Relaxed structures from a DFT study of the reaction Si-C + HF → Si-F + H-C of one molecule with one Si-C bond in hydrogenated amorphous silicon carbonitride (SiCN:H) with 21% H (modelled as Si46N32C26H28)

They can include metastable forms, forms that only their symmetry keeps from distorting, and reference structures, such as a clean host or a free molecule. Many lattices were held, and may come from another functional. Learned potentials proposed many of the starting structures, and made any amorphous part.

A cell of the film with the gas or its products, at a minimum along the reaction's path (26 C, 1 F, 29 H, 32 N and 46 Si atoms), relaxed in r2SCAN+rVV10:
134
Lattice="11.2786 -0.0256 -0.1867 -0.0251 11.1966 0.0234 -0.1869 0.023 10.8884" pbc="T T T"
N 6.587 1.01 0.192
Si 1.911 2.646 0.22
H 0.157 6.116 0.198
Si 4.699 0.808 0.29
Si 3.66 5.714 0.267
Si 7.075 5.42 0.48
H 2.427 7.981 0.513
C 0.865 1.11 0.611
Si 0.463 4.707 0.571
C 3.468 7.662 0.692
H 1.559 0.297 0.894
Si 9.112 2.965 0.9
N 7.683 3.888 0.995
C 2.31 4.418 1.01
Si 6.97 8.311 1.019
N 7.704 9.913 0.972
H 5.188 4.119 1.057
C 5.269 5.226 1.122
N 10.452 4.021 1.379
N 7.789 6.809 1.413
H 10.565 10.348 1.378
Si 10.754 0.614 1.596
H 4.453 0.783 1.731
H 7.088 3.525 1.738
Si 7.539 0.212 1.78
C 8.987 1.37 1.926
N 5.776 8.541 2.231
H 2.58 1.289 2.347
Si 4.077 8.206 2.394
Si 2.64 3.933 2.782
F 5.935 2.212 2.91
Si 10.51 4.507 3.039
Si 5.209 5.452 2.995
C 2.731 2.079 3.075
Si 8.136 6.395 3.098
H 6.123 1.326 3.259
H 9.464 8.987 3.261
N 9.876 6.095 3.38
N 3.38 9.558 3.374
C -0.031 1.036 3.492
N 6.965 5.104 3.498
N 4.215 6.886 3.461
H 3.667 1.899 3.595
C 6.741 10.825 3.642
Si 9.582 1.783 3.684
C 1.008 4.168 3.735
N 4.061 4.37 3.693
Si 6.564 8.864 3.752
N 9.346 3.501 3.878
Si 1.183 2.273 4.049
C 10.053 9.001 4.19
Si 4.725 10.408 4.287
Si 10.613 7.208 4.549
C 7.624 7.529 4.463
Si 10.763 10.739 4.507
Si 7.82 4.031 4.628
H 7.2 2.729 4.739
Si 2.531 9.611 5.014
H 5.522 2.937 5.096
Si 4.329 7.412 5.108
C 5.397 8.921 5.113
C 9.41 0.713 5.195
N 0.922 6.85 5.159
Si 1.201 5.145 5.278
Si 7.699 0.033 5.351
H 5.826 1.121 5.427
H 10.55 3.779 5.428
Si 4.208 4.64 5.413
C 3.624 11.158 5.521
Si 8.819 8.42 5.561
N 5.184 6.022 5.702
C 0.956 10.404 5.672
N 1.338 2.119 5.755
H 4.101 2.441 5.9
C 4.958 3.13 6.015
Si 6.836 6.405 5.964
Si 2.039 0.625 6.094
N 6.575 1.057 6.116
C 11.117 4.426 6.114
N 2.719 5.012 6.122
C 2.972 8.149 6.117
N 9.805 7.076 6.165
C 7.894 4.92 6.344
C 7.923 9.751 6.502
Si 6.243 9.032 6.7
Si 9.704 5.395 6.815
Si 1.446 7.433 6.796
H 3.574 8.576 6.931
Si 9.785 1.012 7.02
Si 0.712 3.03 7.072
Si 5.911 2.182 7.267
N 6.687 7.48 7.33
Si 3.988 11.004 7.321
H 8.454 1.263 7.542
Si 0.629 10.239 7.551
N 5.09 9.771 7.687
N 10.763 2.188 7.764
N 0.673 8.578 7.834
N 10.269 10.712 7.797
C 2.182 0.17 7.926
Si 2.636 4.975 7.895
N 1.402 6.157 7.974
C 4.645 1.287 8.168
C 2.148 3.256 8.187
Si 8.688 10.017 8.191
Si 7.755 4.396 8.254
H -0.143 8.205 8.32
N 9.483 4.589 8.428
N 7.007 2.793 8.475
Si 2.974 1.709 8.743
H 5.349 9.846 8.657
H 4.37 6.352 8.931
H 1.16 6.528 8.889
H 5.149 0.788 8.994
Si 7.225 7.47 8.975
N 8.728 8.437 8.954
Si 10.222 3.159 9.097
H 1.603 3.548 9.095
H 3.477 8.539 9.099
H 6.005 5.679 9.235
N 7.635 11.07 9.212
H 4.554 4.622 9.32
C 3.83 5.45 9.258
C 7.076 5.67 9.481
Si 7.552 1.58 9.677
H 9.186 8.465 9.87
N 9.056 2.374 10.151
N 0.341 3.547 10.227
C 6.146 8.389 10.173
Si 4.294 8.716 10.317
Si 6.539 10.337 10.429
H 0.38 0.881 10.462
N 3.195 1.844 10.488
N 4.705 10.424 10.592

A cell of the film after the reaction (26 C, 1 F, 29 H, 32 N and 46 Si atoms), relaxed in r2SCAN+rVV10:
134
Lattice="11.2786 -0.0256 -0.1867 -0.0251 11.1966 0.0234 -0.1869 0.023 10.8884" pbc="T T T"
N 6.554 1.234 -0.05
H 0.226 6.194 0.142
Si 4.683 0.946 0.194
Si 1.901 2.706 0.182
Si 3.674 5.763 0.261
Si 0.5 4.784 0.538
Si 7.098 5.518 0.516
C 0.876 1.156 0.569
H 2.441 8.03 0.565
C 3.482 7.709 0.741
H 1.587 0.347 0.818
Si 9.162 3.085 0.826
N 7.74 4 1.023
H 5.241 4.18 1.032
C 2.326 4.459 0.995
C 5.282 5.288 1.118
Si 6.949 8.472 1.122
N 7.476 10.207 1.074
N 10.488 4.117 1.336
H 10.537 10.382 1.283
Si 7.465 0.723 1.406
Si 10.761 0.641 1.532
N 7.795 6.937 1.467
H 4.53 1.021 1.64
C 9.071 1.478 1.78
H 7.242 3.707 1.863
H 2.56 1.275 2.301
N 5.771 8.528 2.356
F 6.537 1.534 2.491
Si 4.065 8.2 2.472
Si 2.632 3.918 2.755
C 2.705 2.055 3.039
Si 10.499 4.513 3.022
Si 5.188 5.46 2.992
Si 8.121 6.41 3.132
H 7.113 10.972 3.176
C 11.203 0.975 3.28
H 9.373 8.989 3.311
N 9.854 6.089 3.396
N 3.385 9.534 3.45
N 6.94 5.11 3.475
N 4.174 6.855 3.519
H 3.634 1.85 3.569
Si 9.535 1.764 3.638
C 0.998 4.152 3.71
N 4.071 4.326 3.653
N 9.312 3.489 3.839
Si 6.516 8.706 3.932
Si 1.155 2.245 4.018
C 6.705 10.538 4.061
C 9.993 8.987 4.22
Si 4.758 10.317 4.422
Si 10.733 10.719 4.51
H 7.093 2.739 4.605
Si 7.783 4.019 4.604
Si 10.584 7.207 4.551
C 7.615 7.433 4.582
H 5.402 2.805 5.019
N 0.898 6.857 5.145
Si 2.515 9.576 5.058
C 9.379 0.684 5.193
Si 1.185 5.149 5.243
Si 4.255 7.319 5.202
C 5.321 8.777 5.256
H 5.938 1.122 5.394
H 10.533 3.765 5.376
Si 4.186 4.582 5.385
Si 7.675 11.146 5.546
Si 8.804 8.392 5.631
C 3.611 11.113 5.566
N 1.328 2.09 5.722
C 0.928 10.381 5.681
N 5.163 5.941 5.758
H 4.005 2.38 5.908
C 4.881 3.045 5.951
Si 6.811 6.36 6.024
Si 2.025 0.597 6.088
C 11.098 4.414 6.06
N 2.704 5.018 6.083
N 6.609 1.077 6.159
N 9.827 7.068 6.197
C 2.908 8.112 6.183
C 7.889 4.892 6.332
C 7.916 9.684 6.638
Si 9.704 5.388 6.785
Si 1.361 7.429 6.816
Si 6.211 8.969 6.799
Si 9.791 1.028 7.018
Si 0.712 3.035 7.019
H 3.507 8.535 7
Si 5.875 2.199 7.23
N 6.672 7.424 7.417
Si 3.964 10.995 7.353
H 8.469 1.318 7.551
Si 0.614 10.241 7.568
N 10.774 2.213 7.743
N 5.069 9.77 7.749
N 10.264 10.734 7.82
C 2.157 0.178 7.934
Si 2.618 4.999 7.865
N 0.632 8.58 7.878
N 1.335 6.125 7.957
C 2.142 3.277 8.129
C 4.625 1.303 8.154
Si 7.763 4.433 8.242
H 11.094 8.201 8.19
Si 8.718 9.998 8.265
N 6.984 2.857 8.396
N 9.494 4.643 8.403
Si 2.947 1.736 8.696
H 5.316 9.902 8.714
H 4.357 6.396 8.893
H 1.077 6.466 8.88
H 5.137 0.829 8.983
H 1.591 3.552 9.037
Si 10.242 3.22 9.051
Si 7.241 7.486 9.051
N 8.759 8.434 9.051
C 3.813 5.5 9.235
H 3.486 8.577 9.163
N 7.668 11.1 9.217
H 4.542 4.673 9.294
H 6.021 5.7 9.291
Si 7.566 1.655 9.537
C 7.096 5.693 9.526
H 9.227 8.417 9.961
N 9.039 2.479 10.076
N 0.354 3.615 10.193
C 6.17 8.473 10.243
H 0.376 0.946 10.421
N 3.167 1.929 10.425
Si 4.298 8.789 10.377
Si 6.505 10.407 10.397
N 4.69 10.523 10.582

A cell of the film after the reaction (26 C, 1 F, 29 H, 32 N and 46 Si atoms), relaxed in r2SCAN+rVV10:
134
Lattice="11.2932 -0.0652 0.0186 -0.0687 11.1147 0.2766 0.0202 0.2723 11.0325" pbc="T T T"
N 8.808 1.572 0.227
C 5.463 1.431 0.425
N 8.224 5.823 0.417
Si 1.436 2.764 0.533
Si 6.928 9.157 0.596
N 2.655 10.997 0.58
C 5.232 9.818 0.706
Si 9.888 2.855 0.82
C 4.515 4.47 0.801
Si 2.904 5.451 0.896
H 10.755 7.291 1.029
N 11.076 10.873 0.987
Si 4.289 8.237 1.143
N 11.203 6.396 1.212
H 9.186 8.941 1.248
C 8.53 9.83 1.3
C 5.955 7.327 1.376
Si 4.562 2.727 1.491
N 0.074 2.32 1.58
C 2.806 2.268 1.606
Si 5.742 0.1 1.75
Si 5.597 5.355 1.891
Si 2.807 0.479 1.966
Si 8.307 5.277 2.067
N 6.931 4.308 2.233
H 10.535 4.276 2.152
Si 0.029 0.667 2.272
C 9.535 3.897 2.293
H 2.502 2.765 2.536
N 7.094 0.361 2.622
N 3.451 8.322 2.691
C 2.226 5.724 2.818
Si 0.371 6.191 2.813
N 1.486 0.193 3.036
N 7.94 6.68 3.04
Si 8.436 10.635 3.064
C 4.228 11.103 3.132
Si 6.255 7.293 3.234
C 5.066 2.731 3.315
H 11.217 4.853 3.363
C 9.962 0.628 3.541
C 4.978 5.955 3.459
Si 6.82 3.248 3.597
Si 3.431 6.868 3.647
Si 9.77 2.596 3.666
Si 4.071 9.45 3.835
H 1.758 3.164 4.008
C 10.673 7.234 4.036
H 11.064 8.264 4.065
N 5.686 8.731 4.09
Si 4.764 1.128 4.252
N 8.18 2.561 4.287
Si 4.809 4.326 4.334
Si 2.165 4.548 4.322
Si 8.792 7.442 4.271
C 8.368 9.263 4.35
N 6.336 4.197 4.93
Si 1.958 11.19 5
H 9.138 9.484 5.071
N 2.867 9.691 5.11
Si 6.715 9.632 5.162
C 6.076 0.231 5.278
H 6.971 0.852 5.336
C 3.285 1.282 5.348
N 10.463 3.052 5.354
N 3.546 4.468 5.447
N 1.05 5.209 5.363
N 3.412 7.147 5.441
Si 10.17 0.275 5.508
H 2.929 2.293 5.513
Si 0.013 6.585 5.591
N 7.931 6.715 5.646
Si 8.786 2.724 5.876
C 0.66 0.38 5.968
Si 7.015 5.241 5.985
H 5.694 0.155 6.311
H 3.499 0.866 6.345
Si 2.58 8.441 6.267
H 0.941 1.365 6.351
Si 0.23 4.13 6.415
H 7.786 7.416 6.378
N 8.924 1.061 6.483
Si 3.862 5.852 6.547
H 6.734 9.025 6.521
F 9.878 9.903 6.518
N 8.112 4.081 6.623
C 0.846 7.903 6.553
H 0.111 8.681 6.774
N 5.649 5.746 7.014
C 10.644 5.547 7.101
H 0.72 10.807 7.092
Si 9.204 4.696 7.749
Si 0.776 6.588 7.861
N 1.142 3.608 7.958
H 6.828 7.826 8
C 2.647 6.029 8.078
C 3.148 8.845 8.075
Si 8.866 1.182 8.22
H 4.25 8.87 8.17
H 4.505 3.387 8.323
Si 6.582 6.419 8.314
H 2.82 9.872 8.293
C 9.64 2.86 8.419
H 6.468 1.049 8.534
N 8.182 5.706 8.691
Si 2.478 4.434 8.967
N 7.317 1.242 9.06
H 4.26 0.397 9.16
Si 11.271 3.074 9.2
N 4.143 3.805 9.184
H 10.353 10.563 9.169
H 9.067 2.972 9.337
Si 2.539 7.531 9.34
N 9.624 11.162 9.545
C 0.638 7.211 9.558
H 8.122 8.781 9.6
H -0.03 8.074 9.674
H 1.029 10.633 9.679
N 5.862 6.205 9.838
N 1.015 2.091 10.146
Si 5.383 4.549 10.203
Si 8.412 4.925 10.214
N 7.379 8.543 10.244
N 7.003 3.808 10.31
C 10.287 4.364 10.449
H 4.311 6.99 10.537
Si 1.183 0.41 10.58
Si 4.382 0.352 10.642
Si 7.142 2.11 10.582
C 1.754 4.744 10.822
Si 0.222 5.823 10.769
Si 6.925 7.063 10.932
Si 9.563 0.227 11.017
C 3.381 7.371 11.008

A cell of the film with the gas or its products, at a minimum along the reaction's path (26 C, 1 F, 29 H, 32 N and 46 Si atoms), relaxed in r2SCAN+rVV10:
134
Lattice="10.6766 -0.1583 -0.1676 -0.1569 11.6929 0.0446 -0.16 0.0459 11.3852" pbc="T T T"
N 9.582 9.759 -0.107
Si 6.594 5.173 0.231
H 1.885 7.64 0.24
Si 3.766 9.558 0.23
C 6.721 11.178 0.231
H 2.21 1.465 0.298
H 1.224 4.734 0.443
C 3.697 11.353 0.36
H 7.476 0.369 0.485
Si 4.727 2.998 0.549
N 5.657 6.67 0.5
H 1.449 11.091 0.829
H 10.548 6.997 1.291
C 9.5 7.324 1.309
H 7.021 3.109 1.404
C 6.195 3.835 1.411
Si 9.377 9.137 1.48
N 4.924 9.085 1.581
H 9.853 0.57 1.706
N 3.897 2.13 1.805
Si 6.182 10.326 1.853
H 8.969 6.673 2.001
Si 5.021 7.388 1.996
H 2.639 8.032 2.014
Si 3.986 0.407 2.06
Si 1.06 11.16 2.233
H 0.462 1.841 2.429
H 2.652 6.323 2.353
C 7.78 9.53 2.427
C 0.048 0.832 2.531
H 5.974 4.088 2.45
N 0.118 9.728 2.497
C 3.176 7.261 2.577
H 6.29 0.863 2.661
H 3.937 2.654 2.685
H 6.97 6.071 2.738
C 5.669 0.017 3.014
H 3.905 4.82 3.037
H 8.093 10.344 3.115
N 2.546 11.508 3.175
C 6.315 6.742 3.308
H 1.522 4.365 3.754
Si 7.416 8.265 3.751
Si 10.426 8.952 3.885
Si 10.259 0.361 4.103
N 3.985 4.843 4.051
H 8.662 1.979 4.151
N 9.084 7.871 4.293
H 0.986 8.376 4.265
N 8.725 1.003 4.449
Si 2.964 7.679 4.414
F 10.13 3.615 4.626
H 1.558 1.77 4.666
Si 5.271 5.854 4.706
N 10.005 10.386 4.709
H 6.258 1.994 4.833
Si 2.379 4.937 4.816
Si 2.996 11.181 4.847
N 6.491 9.136 4.938
Si 5.89 0.564 5.012
H -0.002 2.941 5.027
C 3.31 9.39 5.13
N 0.709 1.615 5.221
N 1.836 6.583 5.23
N 4.419 7.207 5.2
H 7.554 6.549 5.642
Si 4.947 8.729 5.63
N 4.284 0.5 5.745
Si 8.801 7.276 5.904
N 1.762 11.158 6.018
H 9.133 3.174 6.135
Si 8.66 0.857 6.171
H 2.147 2.979 6.214
C 2.521 3.986 6.378
Si 10.002 9.851 6.388
C 5.59 5.243 6.459
Si 7.031 9.71 6.505
C 6.945 11.608 6.523
H 6.544 4.721 6.628
Si 0.895 7.076 6.614
N 0.67 8.815 6.627
Si 2.184 9.628 6.607
Si 1.06 0.703 6.707
N 9.979 6.286 6.686
N 8.853 2.451 6.798
C 10.084 -0.118 6.991
C 8.575 8.839 6.975
Si 4.316 3.984 7.08
H 7.725 6.012 7.347
C 5.576 8.841 7.382
Si 4.155 1.006 7.533
N 4.995 2.498 7.704
Si 5.603 6.868 7.754
Si 2.078 4.731 8.079
C 2.213 1.01 8.21
C 7.366 6.522 8.237
Si 6.982 0.327 8.343
C 1.48 6.475 8.286
Si 10.265 5.997 8.441
C 2.809 9.542 8.354
Si 8.952 2.719 8.492
N 3.668 4.567 8.508
Si 8.27 8.05 8.656
Si 4.625 9.808 8.65
Si 9.871 -0.087 8.792
N 9.149 4.449 8.806
C 5.044 11.612 8.815
N 7.391 1.96 8.948
Si 1.967 11.027 9.143
N 10.155 1.591 9.158
Si 2.638 7.763 9.232
N 8.106 11.061 9.173
Si 5.873 2.705 9.308
N 1.282 3.848 9.314
C 4.448 6.925 9.29
Si 1.168 2.137 9.442
Si 7.674 5.16 9.406
N 0.344 10.678 9.543
C 9.832 7.485 9.565
C 6.08 4.414 9.889
Si 4.407 5.155 9.854
C 7.322 8.398 10.28
N 4.726 9.333 10.336
Si 5.571 7.846 10.498
Si 0.089 9.192 10.46
Si 7.787 10.164 10.631
Si 5.141 0.227 10.682
N 5.102 1.968 10.682
C 1.942 8.525 10.947
Si 1.916 3.904 10.987
N 7.982 5.647 11.035
Si 8.645 7.202 11.018
N 1.659 2.213 11.076
N 3.585 4.347 11.213

A cell of the film after the reaction (26 C, 1 F, 29 H, 32 N and 46 Si atoms), relaxed in r2SCAN+rVV10:
134
Lattice="10.6766 -0.1583 -0.1676 -0.1569 11.6929 0.0446 -0.16 0.0459 11.3852" pbc="T T T"
N 9.514 9.761 -0.109
Si 6.461 5.2 0.15
H 2.324 1.229 0.174
Si 3.705 9.574 0.227
C 6.677 11.177 0.218
H 1.812 7.67 0.267
C 3.662 11.369 0.353
H 7.431 0.374 0.454
Si 4.757 2.977 0.515
N 5.544 6.683 0.475
H 1.413 11.055 0.832
H 1.391 4.411 0.947
H 10.437 6.965 1.243
H 7.067 3.188 1.332
C 6.194 3.854 1.349
C 9.398 7.319 1.28
Si 9.33 9.137 1.478
N 4.88 9.117 1.569
H 9.831 0.587 1.714
N 3.904 2.149 1.787
Si 6.144 10.346 1.843
H 8.864 6.68 1.982
Si 4.965 7.43 1.98
Si 3.955 0.418 2.062
H 2.596 8.151 2.078
Si 1.026 11.145 2.233
H 2.55 6.422 2.286
H 0.49 1.817 2.404
H 5.967 4.114 2.384
C 7.748 9.568 2.421
C 0.033 0.83 2.533
N 0.089 9.698 2.484
C 3.108 7.321 2.578
H 6.261 0.878 2.658
H 3.992 2.695 2.65
H 6.941 6.134 2.673
H 3.963 5.097 2.821
C 5.638 0.033 3.008
H 8.066 10.39 3.095
N 2.518 11.499 3.173
C 6.295 6.798 3.263
H 1.449 4.396 3.68
Si 7.38 8.307 3.733
N 4.018 4.965 3.826
Si 10.406 8.938 3.881
Si 10.26 0.391 4.117
H 8.552 1.91 4.107
H 0.932 8.272 4.229
N 9.041 7.887 4.276
N 8.669 0.945 4.421
Si 2.921 7.643 4.437
Si 5.274 5.89 4.639
H 1.356 2.063 4.723
Si 2.461 4.859 4.665
N 10.021 10.384 4.7
H 6.195 1.995 4.834
N 6.441 9.168 4.921
Si 2.941 11.172 4.859
Si 5.856 0.554 5.006
H 3.495 2.786 4.966
C 3.241 9.368 5.133
N 4.41 7.216 5.183
N 0.628 1.602 5.261
N 1.869 6.453 5.294
H 7.497 6.593 5.614
Si 4.899 8.75 5.612
C 3.061 3.452 5.718
N 4.266 0.448 5.754
Si 8.749 7.31 5.886
N 1.74 11.157 6.065
Si 8.629 0.853 6.152
H 9.489 2.978 6.175
H 2.307 2.912 6.275
C 5.577 5.233 6.405
Si 9.98 9.854 6.375
C 7.067 -0.071 6.474
Si 6.984 9.73 6.49
H 6.555 4.752 6.561
Si 0.858 7.026 6.62
N 0.639 8.777 6.596
Si 2.136 9.614 6.614
Si 1.03 0.731 6.704
N 8.795 2.482 6.739
N 9.909 6.307 6.664
C 10.053 -0.116 6.987
Si 4.343 3.914 6.96
C 8.527 8.864 6.956
F 0.899 4.142 7.14
H 7.657 6.059 7.297
C 5.521 8.854 7.365
Si 4.122 0.996 7.535
N 4.985 2.48 7.717
Si 5.53 6.871 7.697
C 2.172 1.056 8.226
C 7.296 6.554 8.194
Si 6.952 0.324 8.327
N 3.405 4.491 8.262
Si 8.913 2.742 8.445
Si 1.774 4.782 8.362
Si 10.126 6.063 8.429
C 1.354 6.531 8.367
C 2.743 9.55 8.36
Si 8.18 8.09 8.636
Si 4.564 9.808 8.637
Si 9.833 -0.06 8.783
N 9.072 4.477 8.769
C 5.012 11.601 8.812
N 7.38 1.964 8.902
N 10.123 1.631 9.139
Si 1.912 11.053 9.128
C 4.337 6.866 9.226
N 8.072 11.071 9.172
Si 5.861 2.683 9.274
Si 7.58 5.174 9.337
Si 2.551 7.791 9.254
Si 1.121 2.163 9.53
C 9.73 7.528 9.559
N 0.296 10.706 9.555
N 1.187 3.906 9.672
Si 4.25 5.047 9.657
C 5.965 4.422 9.773
C 7.217 8.411 10.254
N 4.625 9.296 10.31
Si 5.467 7.813 10.455
Si 0.019 9.214 10.461
Si 7.726 10.166 10.621
Si 5.111 0.217 10.671
N 5.131 1.948 10.664
N 7.855 5.663 10.967
Si 8.531 7.217 10.989
C 1.871 8.547 10.964
N 1.661 2.051 11.146
N 3.583 4.267 11.126
Si 1.933 3.747 11.237

A cell of the film with the gas or its products, at a minimum along the reaction's path (26 C, 1 F, 29 H, 32 N and 46 Si atoms), relaxed in r2SCAN+rVV10:
134
Lattice="11.2932 -0.0652 0.0186 -0.0687 11.1147 0.2766 0.0202 0.2723 11.0325" pbc="T T T"
N 8.819 1.559 0.192
C 5.501 1.425 0.425
N 8.25 5.809 0.42
Si 1.48 2.744 0.482
N 2.697 11.003 0.52
Si 6.963 9.144 0.607
H 1.937 8.178 0.676
C 5.273 9.82 0.713
Si 9.904 2.847 0.794
C 4.568 4.478 0.825
Si 2.939 5.429 0.908
N 11.074 10.907 0.883
H 10.977 7.268 0.995
F 1.18 8.678 0.973
N 11.123 6.283 1.215
Si 4.379 8.234 1.169
H 9.223 8.947 1.265
C 8.552 9.823 1.31
C 6.022 7.322 1.396
N 0.115 2.333 1.504
Si 4.586 2.722 1.495
C 2.831 2.244 1.583
Si 5.745 0.102 1.764
Si 2.808 0.445 1.92
Si 5.653 5.378 1.921
H 10.592 4.249 2.135
Si 8.388 5.349 2.102
Si 0.028 0.679 2.155
C 9.582 3.908 2.281
N 7.002 4.375 2.31
H 2.503 2.741 2.506
N 7.069 0.323 2.686
N 3.561 8.317 2.712
C 2.266 5.746 2.812
Si 0.39 6.181 2.806
N 1.45 0.11 2.92
Si 8.457 10.69 3.022
N 8.054 6.827 3.083
C 4.217 11.106 3.128
C 5.078 2.739 3.328
Si 6.338 7.33 3.28
C 9.941 0.725 3.351
H 11.257 4.847 3.381
C 5.042 5.981 3.492
Si 6.856 3.245 3.63
Si 9.787 2.608 3.654
Si 3.484 6.871 3.661
H 1.788 3.192 3.932
Si 4.139 9.459 3.858
C 10.759 7.265 4.049
H 11.225 8.261 4.097
N 5.804 8.793 4.128
Si 4.621 1.153 4.267
N 8.213 2.54 4.306
Si 4.847 4.338 4.342
Si 2.204 4.553 4.305
Si 8.9 7.598 4.371
C 8.602 9.538 4.604
Si 1.794 11.028 4.901
N 6.359 4.183 4.96
N 2.859 9.638 5.075
Si 6.786 9.782 5.207
C 3.021 1.224 5.29
N 10.515 3.015 5.348
Si 9.722 10.965 5.346
C 5.922 0.287 5.353
H 2.608 2.22 5.417
N 3.575 4.453 5.443
N 1.091 5.188 5.362
N 3.45 7.133 5.455
H 6.727 0.998 5.561
Si 0.057 6.556 5.593
N 7.959 6.775 5.663
Si 8.862 2.627 5.902
H 0.289 0.951 6.001
Si 7.076 5.241 5.98
C 0.221 11.005 5.961
H 3.261 0.872 6.307
Si 2.6 8.418 6.269
N 8.928 0.871 6.386
Si 0.263 4.094 6.392
H 7.739 7.451 6.403
Si 3.904 5.831 6.55
N 8.181 4.063 6.579
C 0.87 7.866 6.581
H 6.781 9.149 6.561
H 5.384 11.2 6.608
H 0.104 8.617 6.795
H 0.391 10.461 6.897
N 5.692 5.74 7.012
C 10.682 5.514 7.098
Si 9.239 4.667 7.732
N 1.176 3.593 7.938
Si 0.805 6.54 7.871
H 6.863 7.817 8.01
Si 8.878 1.06 8.122
C 2.69 6.003 8.078
C 3.175 8.829 8.074
H 4.276 8.867 8.167
C 9.676 2.767 8.314
H 4.555 3.359 8.349
Si 6.614 6.406 8.315
H 2.831 9.85 8.3
H 6.489 0.966 8.528
N 8.208 5.675 8.681
N 7.346 1.209 9.02
Si 2.51 4.405 8.961
H 4.349 0.384 9.139
Si -0.001 3.083 9.126
H 9.05 2.888 9.201
N 4.18 3.791 9.198
H 10.451 10.598 9.191
Si 2.574 7.499 9.321
N 9.599 11.065 9.497
C 0.674 7.167 9.57
H 8.154 8.795 9.609
H 1.062 10.632 9.605
H 0.007 8.032 9.675
N 5.886 6.209 9.845
N 1.077 2.075 10.085
Si 5.415 4.547 10.214
Si 8.439 4.909 10.212
N 7.409 8.542 10.246
N 7.029 3.795 10.303
C 10.295 4.314 10.389
Si 1.219 0.393 10.52
Si 7.171 2.092 10.546
H 4.332 7.031 10.548
Si 4.427 0.349 10.625
C 1.796 4.727 10.808
Si 0.233 5.763 10.759
Si 6.968 7.059 10.932
Si 9.563 0.215 10.969
C 3.392 7.387 11.038

A cell of the film after the reaction (26 C, 1 F, 29 H, 32 N and 46 Si atoms), relaxed in r2SCAN+rVV10:
134
Lattice="11.2932 -0.0652 0.0186 -0.0687 11.1147 0.2766 0.0202 0.2723 11.0325" pbc="T T T"
N 8.814 1.57 0.22
C 3.258 7.059 0.346
C 5.49 1.407 0.443
H 2.281 7.537 0.381
Si 1.468 2.769 0.528
N 8.245 5.827 0.454
Si 6.948 9.143 0.635
N 2.659 11.036 0.551
C 5.245 9.798 0.745
Si 9.898 2.86 0.818
C 4.58 4.447 0.868
N 11.076 10.882 0.896
Si 2.945 5.337 1.03
H 10.724 7.254 1.04
N 11.241 6.398 1.228
Si 4.404 8.205 1.255
H 9.204 8.955 1.287
C 8.536 9.833 1.333
C 6.043 7.322 1.444
N 0.099 2.331 1.535
Si 4.592 2.7 1.526
C 2.823 2.265 1.629
Si 5.731 0.093 1.784
Si 2.789 0.463 1.945
Si 5.665 5.363 1.945
H 10.601 4.269 2.148
Si 8.38 5.348 2.137
Si 0.011 0.676 2.171
C 9.593 3.924 2.307
N 7.009 4.361 2.337
H 2.51 2.756 2.559
N 7.05 0.319 2.712
Si 0.396 6.22 2.843
N 3.539 8.299 2.758
N 1.431 0.12 2.939
C 2.251 5.677 2.863
Si 8.442 10.694 3.049
N 8.059 6.815 3.128
C 4.201 11.103 3.143
Si 6.338 7.316 3.326
C 9.927 0.727 3.372
C 5.079 2.722 3.359
H 11.168 4.932 3.435
C 5.04 5.96 3.508
Si 9.789 2.614 3.676
Si 6.851 3.238 3.66
Si 3.473 6.829 3.662
Si 4.123 9.454 3.872
H 1.755 3.161 4.003
C 10.769 7.317 4.079
H 11.217 8.319 4.156
N 5.789 8.786 4.159
Si 4.613 1.137 4.293
N 8.213 2.544 4.326
Si 4.835 4.319 4.37
Si 2.188 4.521 4.362
Si 8.896 7.608 4.407
C 8.588 9.543 4.632
Si 1.771 11.031 4.914
N 6.352 4.182 4.985
N 2.814 9.633 5.036
Si 6.772 9.774 5.237
C 3.015 1.202 5.319
C 5.913 0.277 5.38
N 10.505 3.017 5.377
N 1.074 5.187 5.393
N 3.415 7.08 5.411
Si 9.706 10.973 5.373
H 2.614 2.198 5.477
N 3.569 4.42 5.48
H 6.719 0.989 5.58
Si 0.05 6.565 5.611
N 7.943 6.782 5.693
Si 8.849 2.634 5.923
H 0.275 0.956 6.017
Si 7.058 5.243 6.009
C 0.205 11.008 5.982
Si 2.606 8.39 6.185
H 3.257 0.822 6.325
N 8.916 0.885 6.416
Si 0.237 4.1 6.422
H 7.734 7.448 6.444
N 8.161 4.062 6.61
Si 3.88 5.824 6.563
C 0.885 7.87 6.607
H 6.777 9.142 6.591
H 5.381 11.195 6.638
H 0.12 8.629 6.795
H 0.382 10.471 6.92
N 5.671 5.746 7.033
C 10.645 5.524 7.097
Si 9.214 4.676 7.761
H 4.494 8.402 7.778
C 3.451 8.75 7.814
Si 0.789 6.501 7.871
N 1.16 3.643 7.98
H 6.835 7.819 8.04
H 3.473 9.826 8.018
C 2.674 6.045 8.083
Si 8.866 1.077 8.152
C 9.669 2.787 8.357
H 4.529 3.389 8.374
Si 6.579 6.411 8.351
H 6.475 0.977 8.557
N 8.181 5.684 8.711
N 7.333 1.228 9.045
Si 2.507 4.464 9.003
Si 2.458 7.796 9.094
H 4.328 0.362 9.169
H 9.041 2.904 9.243
Si 11.281 3.065 9.187
N 4.162 3.819 9.227
H 10.449 10.641 9.22
C 0.642 7.165 9.539
H 0.97 10.842 9.523
N 9.573 11.068 9.519
H 8.124 8.803 9.62
H 11.218 7.928 9.651
N 5.845 6.228 9.882
F 2.279 9.188 9.987
N 1.057 2.133 10.133
Si 5.398 4.563 10.246
Si 8.431 4.925 10.244
N 7.018 3.809 10.34
N 7.395 8.545 10.274
C 10.297 4.353 10.428
H 3.724 7.132 10.368
Si 1.202 0.448 10.513
Si 7.158 2.101 10.572
Si 4.394 0.326 10.653
Si 0.262 5.81 10.782
C 1.799 4.752 10.863
Si 9.552 0.219 10.988
Si 6.945 7.064 10.958
